Relaxed point defects in W3Zn2O8 (P63mc)

Each is one defect in a periodic cell, named by the atoms that it adds and removes. Nearby atoms may have rearranged, and its site needn't be the most stable one. Unless it was free, the lattice is the bulk crystal's, which may come from another functional.

O in place of one Zn atom (O49W18Zn11, charge -4), loosely relaxed in r2SCAN:
78
Lattice="0 0 9.9696 8.6664 5.0036 0 0 10.0071 0" pbc="T T T"
Zn 2.855 1.682 0.119
Zn 5.715 6.626 0.175
Zn 0 6.743 0.181
O 2.897 3.367 1.262
O 4.33 5.844 1.321
O 7.211 5.78 1.283
O 1.48 5.864 1.288
O 5.722 8.359 1.251
O 1.418 10.806 1.266
O 4.291 10.858 1.263
O 7.173 10.868 1.254
O 8.654 13.334 1.316
O 5.77 3.353 1.419
O 2.864 8.325 1.42
O 8.652 8.343 1.356
W 4.492 9.292 2.441
W 7.022 9.279 2.447
W 5.747 11.465 2.442
W 1.601 4.265 2.469
W 4.127 4.27 2.487
W 7.396 4.28 2.497
W 2.871 6.455 2.5
W 8.653 6.478 2.466
W 1.245 9.285 2.487
O 7.245 7.534 3.434
O 8.645 9.956 3.437
O 1.39 2.524 3.461
O 4.396 2.554 3.594
O 5.772 4.892 3.625
O 1.523 7.552 3.622
O 4.239 7.578 3.613
O 2.867 9.913 3.597
O 7.108 12.542 3.612
O 5.722 10.028 3.847
O 2.856 4.983 3.922
O 8.66 5.031 3.921
Zn 2.816 1.705 4.495
Zn 5.84 6.724 4.471
Zn 8.638 11.571 4.479
Zn 2.934 8.344 5.185
Zn 5.807 13.316 5.186
O 6.814 9.434 5.85
O 4.34 4.157 6.235
O 2.95 6.649 6.236
O 1.467 9.189 6.232
O 7.279 14.152 6.241
O 0.039 1.6 6.295
O 1.531 4.186 6.3
O 4.309 9.163 6.319
O 5.79 11.727 6.331
O 5.847 6.624 6.38
O 0.082 6.651 6.385
O 2.924 11.665 6.412
W 5.938 8.543 7.405
W 7.136 10.615 7.413
W 2.92 3.553 7.458
W 1.701 5.721 7.467
W 4.207 5.714 7.455
W 7.464 5.692 7.47
W 0.056 8.526 7.457
W 1.278 10.719 7.458
W 4.596 10.7 7.487
O 7.918 8.78 7.611
O 5.751 4.962 8.518
O 1.479 7.564 8.509
O 1.585 2.427 8.633
O 4.453 7.413 8.567
O 2.939 10.13 8.635
O 4.255 12.416 8.635
O 7.374 12.466 8.572
O 0.233 5.416 8.782
O 6.984 7.113 8.781
O 2.974 5.003 8.912
O 0.052 9.95 8.914
O 5.926 9.928 8.904
Zn 8.616 8.37 9.339
Zn 2.986 8.355 9.413
Zn 5.817 13.263 9.41

O in place of one Zn atom (O49W18Zn11, charge -3, atomic moments summing to 0.9 μB), loosely relaxed in r2SCAN:
78
Lattice="0 0 9.9696 8.6664 5.0036 0 0 10.0071 0" pbc="T T T"
Zn 2.852 1.687 0.132
Zn 5.726 6.622 0.194
Zn 0.012 6.739 0.195
O 5.727 8.362 1.249
O 7.175 10.87 1.249
O 2.899 3.368 1.264
O 4.33 5.844 1.317
O 7.218 5.787 1.283
O 1.483 5.863 1.285
O 1.42 10.811 1.265
O 4.295 10.861 1.258
O 8.658 13.34 1.313
O 5.774 3.354 1.413
O 2.87 8.328 1.414
O 8.653 8.346 1.365
W 4.498 9.296 2.439
W 7.027 9.284 2.449
W 5.75 11.467 2.439
W 1.601 4.267 2.473
W 4.131 4.272 2.484
W 7.399 4.282 2.494
W 2.876 6.456 2.495
W 8.658 6.483 2.472
W 1.252 9.289 2.485
O 7.251 7.542 3.44
O 8.646 9.958 3.442
O 1.394 2.527 3.469
O 4.405 2.558 3.602
O 5.774 4.894 3.623
O 1.533 7.557 3.622
O 4.238 7.583 3.615
O 2.874 9.912 3.603
O 7.106 12.548 3.614
O 5.725 10.033 3.849
O 2.861 4.987 3.921
O 8.664 5.03 3.919
Zn 5.838 6.72 4.448
Zn 2.822 1.704 4.486
Zn 8.649 11.591 4.451
Zn 2.929 8.337 5.165
Zn 5.804 13.319 5.165
O 6.794 9.435 5.879
O 4.334 4.141 6.233
O 2.95 6.645 6.236
O 1.476 9.193 6.232
O 7.279 14.146 6.236
O 0.028 1.619 6.321
O 1.504 4.177 6.322
O 4.309 9.16 6.345
O 5.785 11.718 6.346
O 5.837 6.627 6.375
O 0.07 6.651 6.377
O 2.938 11.652 6.419
W 4.204 5.696 7.448
W 0.063 8.531 7.448
W 5.924 8.475 7.414
W 7.175 10.654 7.414
W 2.917 3.546 7.46
W 1.705 5.725 7.467
W 7.457 5.675 7.468
W 1.28 10.717 7.461
W 4.596 10.698 7.473
O 7.841 8.818 7.655
O 5.75 4.961 8.516
O 4.458 7.417 8.544
O 1.472 7.557 8.512
O 7.365 12.453 8.544
O 1.575 2.43 8.636
O 2.953 10.129 8.617
O 4.262 12.398 8.616
O 0.217 5.408 8.775
O 6.983 7.119 8.776
O 2.971 5.001 8.907
O 0.049 9.943 8.909
O 5.921 9.924 8.887
Zn 2.978 8.353 9.417
Zn 8.627 8.363 9.37
Zn 5.814 13.265 9.416

O in place of one W atom (O49W17Zn12, charge -2), loosely relaxed in r2SCAN:
78
Lattice="0 0 9.9696 8.6664 5.0036 0 0 10.0071 0" pbc="T T T"
Zn 5.805 6.599 0.17
Zn 0.071 6.682 0.166
Zn 2.896 11.669 0.26
O 5.274 8.199 1.114
O 7.083 11.355 1.109
O 2.93 3.323 1.321
O 1.411 5.793 1.315
O 4.295 5.818 1.27
O 7.244 5.884 1.317
O 1.472 10.809 1.316
O 8.663 13.38 1.273
O 0.188 3.226 1.45
O 5.732 3.38 1.457
O 2.831 8.356 1.457
O 4.346 10.826 1.512
W 1.597 4.244 2.549
W 4.147 4.302 2.474
W 7.413 4.32 2.483
W 2.847 6.429 2.482
W 4.619 9.117 2.491
W 1.24 9.267 2.474
O 6.489 9.602 2.479
W 5.96 11.46 2.489
W 0.013 1.494 2.55
O 1.516 2.457 3.607
O 4.534 2.677 3.591
O 5.808 4.907 3.638
O 1.541 7.523 3.64
O 4.294 7.556 3.632
O 2.835 9.743 3.592
O 7.157 12.513 3.636
O 0.233 4.839 3.779
O 7.474 7.382 3.776
O 2.932 5.023 3.941
O 0.005 9.958 3.942
O 5.077 10.409 3.965
Zn 3.124 11.538 4.383
Zn 0.056 6.576 4.475
Zn 5.885 6.664 4.476
Zn 5.771 3.351 5.139
Zn 2.868 8.335 5.139
Zn 8.633 8.353 5.067
O 0.022 1.686 6.319
O 1.438 4.14 6.319
O 4.34 4.147 6.309
O 7.235 4.182 6.28
O 2.884 6.652 6.28
O 1.465 9.177 6.308
O 4.326 9.162 6.309
O 7.205 9.18 6.288
O 5.782 11.682 6.31
O 0.004 6.672 6.433
O 5.776 6.665 6.435
O 2.915 11.66 6.415
W 1.277 0.739 7.485
W 2.886 3.529 7.483
W 1.633 5.712 7.475
W 4.147 5.719 7.473
W 7.422 5.736 7.475
W 5.781 8.548 7.483
W 0.009 8.558 7.47
W 4.524 10.729 7.487
W 7.043 10.73 7.484
O 1.547 2.441 8.616
O 0 5.108 8.621
O 5.784 5.101 8.617
O 1.361 7.448 8.616
O 4.408 7.434 8.556
O 7.128 7.45 8.622
O 2.907 10.121 8.641
O 4.24 12.433 8.642
O 7.32 12.477 8.554
O 0.005 0.002 8.911
O 2.887 4.995 8.913
O 5.784 10.001 8.923
Zn 2.939 8.33 9.488
Zn 5.81 13.301 9.487
Zn 8.657 8.343 9.56

O in place of one W atom (O49W17Zn12, charge -4), loosely relaxed in r2SCAN:
78
Lattice="0 0 9.9696 8.6664 5.0036 0 0 10.0071 0" pbc="T T T"
Zn 5.833 6.721 0.238
Zn 8.652 11.601 0.237
Zn 2.842 1.694 0.262
O 5.347 8.365 1.099
O 6.978 11.211 1.089
O 4.317 5.88 1.237
O 8.62 13.332 1.239
O 2.947 3.373 1.271
O 1.418 5.794 1.325
O 7.247 5.879 1.325
O 1.439 10.769 1.267
O 5.766 3.44 1.415
O 2.801 8.297 1.419
O 4.226 10.903 1.45
O 0.215 3.212 1.457
W 4.183 4.339 2.44
W 1.224 9.215 2.44
W 7.405 4.281 2.485
W 2.883 6.452 2.488
W 4.614 9.266 2.476
W 5.838 11.379 2.475
W 0.031 1.448 2.55
W 1.65 4.252 2.551
O 6.514 9.59 2.974
O 1.564 2.43 3.574
O 4.539 2.765 3.559
O 5.829 4.953 3.617
O 1.512 7.483 3.62
O 2.761 9.693 3.561
O 4.275 7.551 3.656
O 7.152 12.531 3.653
O 0.336 4.821 3.832
O 7.543 7.304 3.829
O 2.985 5.022 3.935
O 0.031 9.912 3.932
O 4.848 10.539 4.1
Zn 5.858 6.74 4.423
Zn 3.132 11.533 4.363
Zn 8.646 11.567 4.424
Zn 2.893 8.325 5.086
Zn 8.623 8.361 5.062
Zn 5.788 13.342 5.085
O 0.034 1.688 6.331
O 1.441 4.128 6.335
O 4.35 4.143 6.295
O 2.891 6.648 6.276
O 4.329 9.147 6.316
O 1.476 9.167 6.296
O 7.217 9.173 6.289
O 5.794 11.686 6.314
O 7.242 14.183 6.272
O 0.013 6.661 6.429
O 5.795 6.661 6.429
O 2.908 11.66 6.43
W 2.905 3.526 7.48
W 1.644 5.716 7.474
W 4.165 5.715 7.467
W 7.431 5.72 7.474
W 0.019 8.548 7.466
W 5.787 8.542 7.477
W 1.282 10.727 7.483
W 4.53 10.726 7.476
W 7.047 10.728 7.477
O 7.326 12.471 8.545
O 1.562 2.431 8.625
O 0.008 5.102 8.626
O 5.797 5.1 8.594
O 1.365 7.438 8.599
O 4.419 7.431 8.552
O 7.14 7.445 8.626
O 2.912 10.101 8.614
O 4.261 12.438 8.613
O 2.909 4.996 8.906
O 0.013 9.99 8.911
O 5.784 10 8.907
Zn 2.946 8.319 9.493
Zn 5.823 13.298 9.492
Zn 8.664 8.34 9.574

O in place of one W atom (O49W17Zn12, charge -1, atomic moments summing to 0.9 μB), loosely relaxed in r2SCAN:
78
Lattice="0 0 9.9696 8.6664 5.0036 0 0 10.0071 0" pbc="T T T"
Zn 5.783 6.605 0.14
Zn 0.068 6.662 0.147
Zn 2.893 11.664 0.256
O 5.272 8.193 1.121
O 7.087 11.361 1.109
O 2.926 3.315 1.322
O 1.41 5.788 1.318
O 4.299 5.811 1.27
O 7.23 5.903 1.316
O 8.665 13.367 1.288
O 0.184 3.194 1.445
O 1.487 10.786 1.402
O 5.752 3.397 1.458
O 2.819 8.342 1.455
O 4.353 10.826 1.513
W 4.144 4.293 2.47
W 7.417 4.34 2.464
W 2.857 6.418 2.475
W 4.632 9.121 2.493
W 1.261 9.232 2.48
O 6.5 9.602 2.469
W 5.967 11.46 2.486
W 1.605 4.25 2.554
W 8.622 6.573 2.573
O 1.496 2.456 3.594
O 4.543 2.679 3.595
O 5.831 4.912 3.614
O 1.533 7.525 3.622
O 4.288 7.555 3.628
O 2.845 9.737 3.588
O 7.17 12.54 3.612
O 0.225 4.82 3.785
O 7.448 7.364 3.781
O 2.933 5.018 3.94
O 0.089 9.996 3.919
O 5.094 10.409 3.962
Zn 3.124 11.539 4.386
Zn 0.049 6.567 4.475
Zn 5.832 6.642 4.499
Zn 8.635 8.373 5.118
Zn 5.77 3.34 5.156
Zn 2.881 8.339 5.162
O 0.02 1.689 6.313
O 1.44 4.138 6.326
O 4.339 4.148 6.306
O 7.241 4.187 6.264
O 2.884 6.65 6.277
O 1.468 9.179 6.308
O 4.326 9.167 6.314
O 7.196 9.182 6.288
O 5.78 11.68 6.309
O 0.003 6.673 6.427
O 5.777 6.667 6.435
O 2.912 11.66 6.411
W 1.275 0.74 7.483
W 2.891 3.528 7.486
W 1.632 5.715 7.473
W 4.147 5.719 7.472
W 7.423 5.734 7.472
W 0.006 8.559 7.465
W 5.778 8.551 7.486
W 4.521 10.734 7.49
W 7.041 10.734 7.484
O 1.551 2.435 8.63
O -0.001 5.106 8.62
O 5.786 5.101 8.612
O 1.353 7.447 8.617
O 4.405 7.435 8.558
O 7.124 7.447 8.62
O 4.24 12.435 8.644
O 7.32 12.479 8.551
O 2.9 10.128 8.654
O 2.889 4.998 8.911
O 0.003 10.008 8.911
O 5.784 10.005 8.924
Zn 2.929 8.328 9.475
Zn 8.656 8.339 9.529
Zn 5.808 13.302 9.479

O in place of one W atom (O49W17Zn12, charge -3, atomic moments summing to 0.9 μB), loosely relaxed in r2SCAN:
78
Lattice="0 0 9.9696 8.6664 5.0036 0 0 10.0071 0" pbc="T T T"
Zn 0.034 6.641 0.203
Zn 5.82 6.652 0.203
Zn 2.867 1.679 0.259
O 5.296 8.285 1.087
O 7.02 11.296 1.082
O 2.939 3.345 1.303
O 1.409 5.791 1.326
O 4.301 5.851 1.256
O 7.245 5.887 1.326
O 1.457 10.789 1.297
O 8.638 13.359 1.257
O 5.753 3.425 1.44
O 2.805 8.316 1.441
O 0.209 3.215 1.454
O 4.285 10.864 1.477
W 4.164 4.325 2.463
W 7.41 4.307 2.49
W 2.86 6.438 2.49
W 1.226 9.241 2.463
W 4.602 9.187 2.468
W 5.893 11.435 2.469
W 0.022 1.47 2.556
W 1.623 4.248 2.556
O 6.523 9.583 2.68
O 1.542 2.442 3.594
O 4.532 2.719 3.579
O 5.814 4.933 3.633
O 1.521 7.506 3.636
O 4.277 7.552 3.637
O 2.799 9.723 3.578
O 7.153 12.531 3.638
O 0.278 4.831 3.811
O 7.504 7.347 3.808
O 2.957 5.023 3.946
O 0.018 9.937 3.946
O 4.98 10.466 4.022
Zn 3.149 11.522 4.371
Zn 0.006 6.578 4.451
Zn 5.859 6.707 4.452
Zn 5.786 3.344 5.11
Zn 2.883 8.326 5.11
Zn 8.639 8.35 5.068
O 0.031 1.685 6.325
O 1.442 4.132 6.327
O 4.35 4.144 6.304
O 2.888 6.649 6.28
O 1.474 9.169 6.305
O 4.328 9.157 6.311
O 7.212 9.176 6.285
O 5.787 11.684 6.31
O 7.24 14.186 6.278
O 0.01 6.666 6.434
O 5.785 6.662 6.435
O 2.914 11.658 6.419
W 2.899 3.528 7.482
W 1.641 5.711 7.476
W 4.154 5.714 7.472
W 7.429 5.728 7.475
W 5.786 8.546 7.479
W 0.016 8.552 7.47
W 1.281 10.734 7.484
W 4.527 10.728 7.481
W 7.044 10.727 7.479
O 4.411 7.434 8.548
O 7.32 12.474 8.545
O 1.559 2.433 8.622
O 0.003 5.102 8.62
O 5.792 5.108 8.613
O 1.358 7.438 8.615
O 7.137 7.45 8.621
O 2.911 10.109 8.629
O 4.253 12.436 8.63
O 2.897 4.993 8.913
O 0.011 10 8.912
O 5.784 10 8.914
Zn 2.943 8.32 9.493
Zn 5.821 13.3 9.494
Zn 8.662 8.34 9.568

Zn in place of one O atom (O47W18Zn13, charge +2), loosely relaxed in r2SCAN:
78
Lattice="0 0 9.9696 8.6664 5.0036 0 0 10.0071 0" pbc="T T T"
Zn 2.87 1.657 0.197
Zn 0 6.696 0.197
Zn 5.8 6.659 0.198
O 2.879 3.329 1.311
O 4.346 5.832 1.313
O 7.26 5.816 1.346
O 1.442 5.851 1.314
O 5.789 8.33 1.315
O 0.001 8.379 1.348
O 4.323 10.836 1.311
O 7.223 10.853 1.312
O 1.414 0.816 1.353
O 0.001 3.332 1.434
O 5.78 3.337 1.433
O 2.886 8.341 1.434
W 0 1.489 2.535
W 1.63 4.285 2.485
W 4.141 4.272 2.484
W 7.376 4.258 2.535
W 2.896 6.452 2.485
W 1.289 9.263 2.535
W 4.526 9.277 2.485
W 7.036 9.289 2.485
W 5.77 11.457 2.485
O 4.436 2.561 3.626
O 0 4.886 3.626
O 5.781 4.881 3.649
O 4.231 7.564 3.625
O 7.116 12.572 3.649
O 1.336 2.564 3.65
O 1.551 7.57 3.653
O 7.332 7.565 3.652
O 2.889 9.882 3.651
O 2.889 5.003 3.922
O 5.778 10.007 3.921
Zn 2.917 1.684 4.477
Zn 0 6.638 4.478
Zn 5.749 6.689 4.478
Zn 0.002 0 4.821
Zn 5.713 3.299 5.168
Zn 0 3.411 5.168
Zn 2.954 8.302 5.168
O 0 1.59 6.188
O 7.287 4.208 6.191
O 1.377 9.213 6.186
O 1.441 4.169 6.311
O 4.335 4.167 6.309
O 2.89 6.675 6.311
O 4.331 9.17 6.311
O 7.225 9.173 6.31
O 5.777 11.678 6.31
O 2.88 1.663 6.435
O 0 6.683 6.436
O 5.787 6.666 6.437
W 1.274 0.735 7.516
W 2.891 3.552 7.484
W 1.631 5.729 7.484
W 4.146 5.731 7.486
W 7.394 5.739 7.516
W 0.001 8.537 7.516
W 5.777 8.555 7.484
W 4.521 10.735 7.483
W 7.036 10.732 7.485
O 1.507 2.436 8.597
O 4.2 2.425 8.637
O 5.803 5.089 8.594
O 0 5.159 8.639
O 4.468 7.428 8.64
O 7.16 7.44 8.597
O 1.356 7.484 8.598
O 2.863 10.095 8.598
O 7.309 12.488 8.594
O 0.001 0 8.941
O 2.888 5.003 8.922
O 5.777 10.007 8.922
Zn 5.746 3.317 9.464
Zn 0.001 3.372 9.464
Zn 2.921 8.322 9.464

Zn in place of one O atom (O47W18Zn13, charge +4), loosely relaxed in r2SCAN:
78
Lattice="0 0 9.9696 8.6664 5.0036 0 0 10.0071 0" pbc="T T T"
Zn 5.736 6.647 0.21
Zn 8.661 8.345 0.208
Zn 2.922 11.654 0.203
Zn 8.663 11.718 0.206
O 4.302 5.821 1.348
O 2.906 3.308 1.382
O 7.18 5.831 1.394
O 1.427 5.868 1.381
O 5.751 8.307 1.396
O 1.475 10.837 1.388
O 4.347 10.829 1.354
O 7.234 10.872 1.395
O 8.662 13.365 1.352
O 2.888 8.342 1.508
O 5.78 13.341 1.508
W 0 1.604 2.477
W 1.502 4.205 2.475
W 4.136 4.274 2.525
W 2.88 6.449 2.526
W 7.169 9.2 2.478
W 1.247 9.282 2.529
W 4.517 9.285 2.533
W 5.769 11.455 2.53
W 7.412 14.283 2.534
O 5.74 4.88 3.642
O 4.207 7.536 3.643
O 1.521 7.593 3.64
O 2.917 9.892 3.638
O 4.444 12.532 3.64
O 7.134 12.594 3.641
O 1.35 2.554 3.664
O 7.305 7.554 3.67
O 8.664 9.902 3.667
O 2.77 4.935 3.912
O 8.66 5.152 3.911
O 5.906 9.93 3.908
Zn 5.738 6.648 4.541
Zn 2.905 11.662 4.543
Zn 8.663 11.701 4.544
Zn 8.659 8.335 5.08
Zn 2.888 8.335 5.205
Zn 5.776 13.341 5.206
O 4.338 4.172 6.333
O 2.895 6.671 6.334
O 1.444 9.165 6.333
O 4.329 9.174 6.331
O 5.774 11.674 6.334
O 7.223 14.168 6.333
O 0.001 1.69 6.371
O 1.424 4.155 6.373
O 7.244 9.159 6.373
O 2.878 1.671 6.489
O 0 6.658 6.491
O 5.788 6.675 6.49
W 2.943 3.559 7.543
W 4.162 5.735 7.523
W 7.393 5.676 7.543
W 1.667 5.767 7.545
W 0.001 8.537 7.521
W 5.725 8.564 7.543
W 1.276 10.679 7.545
W 4.504 10.739 7.518
W 7.003 10.772 7.546
Zn 0.004 3.332 7.671
O 4.222 2.449 8.681
O 1.5 2.469 8.708
O 0.001 5.059 8.712
O 5.793 5.124 8.682
O 1.346 7.431 8.682
O 4.446 7.456 8.682
O 7.17 7.474 8.707
O 2.875 10.127 8.681
O 7.321 12.434 8.682
O 2.929 5.023 8.971
O 0.002 9.959 8.973
O 5.738 10.029 8.97
Zn 5.778 3.335 9.511
Zn 2.889 8.338 9.511

Zn in place of one O atom (O47W18Zn13, charge -2, atomic moments summing to 1.8 μB), loosely relaxed in r2SCAN:
78
Lattice="0 0 9.9696 8.6664 5.0036 0 0 10.0071 0" pbc="T T T"
Zn 2.874 1.659 0.194
Zn 0.001 6.691 0.193
Zn 5.793 6.664 0.192
O 2.862 3.341 1.307
O 4.345 5.816 1.309
O 1.458 5.859 1.309
O 5.804 8.341 1.309
O 4.325 10.818 1.307
O 7.208 10.863 1.31
O 1.493 0.863 1.386
O 5.698 3.291 1.427
O -0.001 3.428 1.428
O 7.17 5.866 1.389
O 2.969 8.294 1.428
O 8.665 13.285 1.39
W 1.623 4.299 2.499
W 4.13 4.262 2.497
W 7.376 4.261 2.5
W 2.911 6.45 2.499
W 8.665 6.493 2.5
W 1.291 9.262 2.499
W 4.536 9.265 2.499
W 7.041 9.303 2.498
W 5.755 11.456 2.498
O 4.39 2.536 3.63
O 0 4.937 3.632
O 4.274 7.54 3.632
O 1.352 2.635 3.659
O 5.707 4.855 3.663
O 1.608 7.519 3.663
O 7.316 7.642 3.663
O 2.959 9.863 3.659
O 7.057 12.526 3.664
O 2.888 5.003 3.942
O 5.777 10.009 3.941
Zn 2.856 1.65 4.473
Zn 5.812 6.652 4.472
Zn 8.665 11.717 4.471
Zn 8.665 5.004 4.638
Zn 0 3.34 5.172
Zn 5.774 3.333 5.171
Zn 2.892 8.337 5.172
O 0.001 1.52 6.068
O 1.317 9.247 6.068
O 7.348 14.248 6.071
O 1.437 4.168 6.314
O 4.338 4.163 6.315
O 2.894 6.678 6.315
O 4.328 9.166 6.315
O 7.23 9.173 6.314
O 5.775 11.682 6.315
O 0.002 6.673 6.44
O 5.781 6.67 6.441
O 2.889 11.674 6.44
W 1.236 0.713 7.504
W 2.883 3.546 7.497
W 1.632 5.737 7.496
W 4.155 5.725 7.498
W 7.432 5.716 7.501
W 0.001 8.58 7.503
W 5.786 8.55 7.496
W 4.514 10.729 7.497
W 7.037 10.741 7.498
O 4.248 2.452 8.611
O 0 5.101 8.607
O 4.42 7.454 8.608
O 1.566 2.463 8.653
O 5.753 5.128 8.656
O 1.352 7.418 8.654
O 7.102 7.466 8.654
O 2.918 10.13 8.652
O 7.319 12.424 8.658
O 2.89 5.003 8.932
O 5.779 10.006 8.932
O 0.002 10.007 8.966
Zn 0.001 3.324 9.465
Zn 5.788 3.341 9.464
Zn 2.881 8.344 9.464

Zn in place of one O atom (O47W18Zn13, charge +1, atomic moments summing to 0.9 μB), loosely relaxed in r2SCAN:
78
Lattice="0 0 9.9696 8.6664 5.0036 0 0 10.0071 0" pbc="T T T"
Zn 2.873 1.659 0.18
Zn 0 6.693 0.181
Zn 5.797 6.66 0.182
O 1.417 0.818 1.344
O 2.881 3.329 1.315
O 4.346 5.834 1.317
O 7.258 5.818 1.337
O 1.44 5.851 1.318
O 5.787 8.328 1.318
O 0.001 8.377 1.339
O 4.323 10.838 1.315
O 7.225 10.852 1.316
O 0.001 3.345 1.434
O 5.772 3.332 1.435
O 2.896 8.336 1.434
W 0 1.484 2.522
W 1.632 4.286 2.488
W 4.139 4.273 2.488
W 7.383 4.262 2.525
W 2.895 6.451 2.488
W 1.285 9.266 2.523
W 4.527 9.278 2.488
W 7.035 9.289 2.488
W 5.77 11.455 2.489
O 1.34 2.563 3.641
O 4.437 2.562 3.633
O 0 4.884 3.632
O 5.78 4.884 3.641
O 1.549 7.568 3.644
O 4.23 7.565 3.632
O 7.328 7.563 3.643
O 2.889 9.885 3.643
O 7.119 12.57 3.64
O 2.889 5.003 3.928
O 5.778 10.007 3.928
Zn 2.912 1.682 4.486
Zn 0 6.644 4.486
Zn 5.753 6.686 4.486
Zn 0 0 4.789
Zn 5.728 3.307 5.184
Zn 0 3.392 5.184
Zn 2.937 8.311 5.184
O 0 1.559 6.116
O 7.314 4.223 6.12
O 1.35 9.228 6.116
O 1.441 4.17 6.314
O 4.334 4.168 6.313
O 2.891 6.674 6.315
O 4.332 9.17 6.314
O 7.225 9.174 6.314
O 5.777 11.677 6.313
O 2.882 1.664 6.439
O 0 6.68 6.44
O 5.785 6.668 6.44
W 1.252 0.723 7.516
W 2.888 3.551 7.496
W 1.631 5.733 7.496
W 4.149 5.728 7.497
W 7.414 5.727 7.514
W 0.001 8.561 7.514
W 5.781 8.554 7.496
W 4.519 10.733 7.495
W 7.035 10.736 7.497
O 1.533 2.445 8.623
O 4.221 2.438 8.631
O -0.001 5.132 8.631
O 5.782 5.109 8.625
O 4.444 7.441 8.631
O 7.132 7.449 8.626
O 1.35 7.455 8.626
O 2.885 10.113 8.623
O 7.316 12.46 8.624
O 2.888 5.003 8.933
O 5.777 10.007 8.933
O 0 0 8.951
Zn 0 3.348 9.456
Zn 5.767 3.33 9.457
Zn 2.899 8.334 9.455

Zn in place of one O atom (O47W18Zn13, charge +3, atomic moments summing to 1 μB), loosely relaxed in r2SCAN:
78
Lattice="0 0 9.9696 8.6664 5.0036 0 0 10.0071 0" pbc="T T T"
Zn 5.737 6.648 0.222
Zn 8.665 8.34 0.242
Zn 2.922 11.654 0.216
Zn 8.664 11.717 0.219
O 2.908 3.321 1.35
O 4.311 5.826 1.362
O 7.193 5.824 1.362
O 1.44 5.862 1.35
O 5.752 8.321 1.365
O 1.465 10.829 1.357
O 4.343 10.833 1.365
O 7.223 10.865 1.362
O 8.663 13.358 1.365
O 2.888 8.342 1.506
O 5.778 13.34 1.506
W -0.001 1.528 2.492
W 1.569 4.241 2.49
W 4.131 4.267 2.532
W 7.404 4.285 2.537
W 2.871 6.449 2.533
W 7.104 9.24 2.495
W 1.255 9.291 2.534
W 4.522 9.276 2.537
W 5.781 11.454 2.534
O 1.346 2.556 3.651
O 5.754 4.885 3.657
O 4.219 7.546 3.657
O 1.528 7.581 3.657
O 7.312 7.558 3.656
O 2.906 9.895 3.655
O 8.664 9.896 3.652
O 4.439 12.543 3.656
O 7.131 12.58 3.656
O 2.812 4.961 3.943
O 8.66 5.098 3.942
O 5.86 9.955 3.94
Zn 5.756 6.659 4.531
Zn 2.895 11.67 4.531
Zn 8.665 11.686 4.532
Zn 8.662 8.336 5.055
Zn 5.775 3.335 5.185
Zn 2.886 8.335 5.186
O 4.34 4.171 6.335
O 2.894 6.674 6.337
O 1.444 9.163 6.335
O 4.326 9.173 6.334
O 5.773 11.677 6.335
O 7.219 14.167 6.336
O 0 1.692 6.374
O 1.421 4.154 6.374
O 7.245 9.158 6.376
O 2.878 1.671 6.487
O 5.789 6.676 6.488
O 8.665 11.66 6.489
W 2.942 3.555 7.541
W 4.166 5.739 7.518
W 7.39 5.677 7.542
W 1.663 5.769 7.542
W 0 8.533 7.518
W 5.723 8.561 7.543
W 1.278 10.68 7.543
W 4.503 10.741 7.516
W 7.001 10.773 7.544
Zn 0 3.332 7.679
O 1.498 2.469 8.7
O 4.224 2.451 8.676
O 0 5.059 8.706
O 5.791 5.121 8.678
O 1.347 7.432 8.677
O 4.442 7.456 8.678
O 7.168 7.473 8.703
O 2.875 10.124 8.676
O 7.317 12.434 8.678
O 2.931 5.024 8.963
O 0 9.958 8.966
O 5.735 10.028 8.967
Zn 5.777 3.335 9.523
Zn 2.888 8.338 9.523

Zn in place of one O atom (O47W18Zn13, charge -1, atomic moments summing to 0.9 μB), loosely relaxed in r2SCAN:
78
Lattice="0 0 9.9696 8.6664 5.0036 0 0 10.0071 0" pbc="T T T"
Zn 2.859 1.651 0.191
Zn 0 6.695 0.183
Zn 5.785 6.668 0.173
O 2.871 3.332 1.314
O 1.447 5.849 1.319
O 4.349 5.822 1.318
O 7.229 5.812 1.297
O 5.793 8.335 1.319
O 4.326 10.834 1.314
O 7.216 10.865 1.315
O 1.456 0.865 1.41
O 5.741 3.321 1.431
O 2.942 8.304 1.436
O 8.657 8.397 1.43
O 8.628 13.335 1.357
W 1.621 4.283 2.497
W 4.133 4.262 2.493
W 7.372 4.285 2.524
W 2.903 6.448 2.497
W 8.618 6.485 2.503
W 1.269 9.248 2.502
W 4.526 9.275 2.499
W 7.038 9.305 2.493
W 5.763 11.465 2.495
O 4.415 2.553 3.638
O 5.749 4.881 3.648
O 1.586 7.521 3.648
O 4.253 7.551 3.632
O 7.302 7.61 3.645
O 2.929 9.872 3.646
O 8.663 9.915 3.634
O 1.325 2.589 3.652
O 7.095 12.568 3.654
O 2.887 4.995 3.936
O 5.777 10.018 3.935
Zn 2.876 1.661 4.479
Zn 0.004 6.68 4.483
Zn 5.775 6.678 4.493
Zn 0.014 10.013 4.696
Zn 0.005 3.351 5.185
Zn 2.898 8.334 5.178
Zn 5.764 13.33 5.19
O 0.013 1.524 6.059
O 1.33 9.246 6.066
O 7.357 14.246 6.05
O 1.443 4.167 6.317
O 4.339 4.166 6.313
O 2.894 6.677 6.318
O 4.33 9.168 6.319
O 7.23 9.171 6.313
O 5.78 11.677 6.316
O 0.005 6.671 6.441
O 5.783 6.67 6.443
O 2.894 11.674 6.441
W 2.888 3.546 7.502
W 1.636 5.736 7.5
W 4.157 5.725 7.501
W 7.436 5.716 7.497
W 0.006 8.578 7.501
W 5.788 8.551 7.499
W 1.243 10.72 7.506
W 4.518 10.729 7.502
W 7.041 10.738 7.501
O 0.003 5.103 8.612
O 4.423 7.454 8.615
O 4.248 12.457 8.617
O 1.567 2.457 8.658
O 5.76 5.127 8.651
O 1.349 7.42 8.66
O 7.106 7.461 8.652
O 2.915 10.132 8.662
O 7.323 12.427 8.654
O 2.894 5.002 8.937
O 5.783 10.005 8.936
O 0.004 10.006 8.96
Zn 0.001 3.327 9.455
Zn 2.884 8.341 9.46
Zn 5.789 13.348 9.454
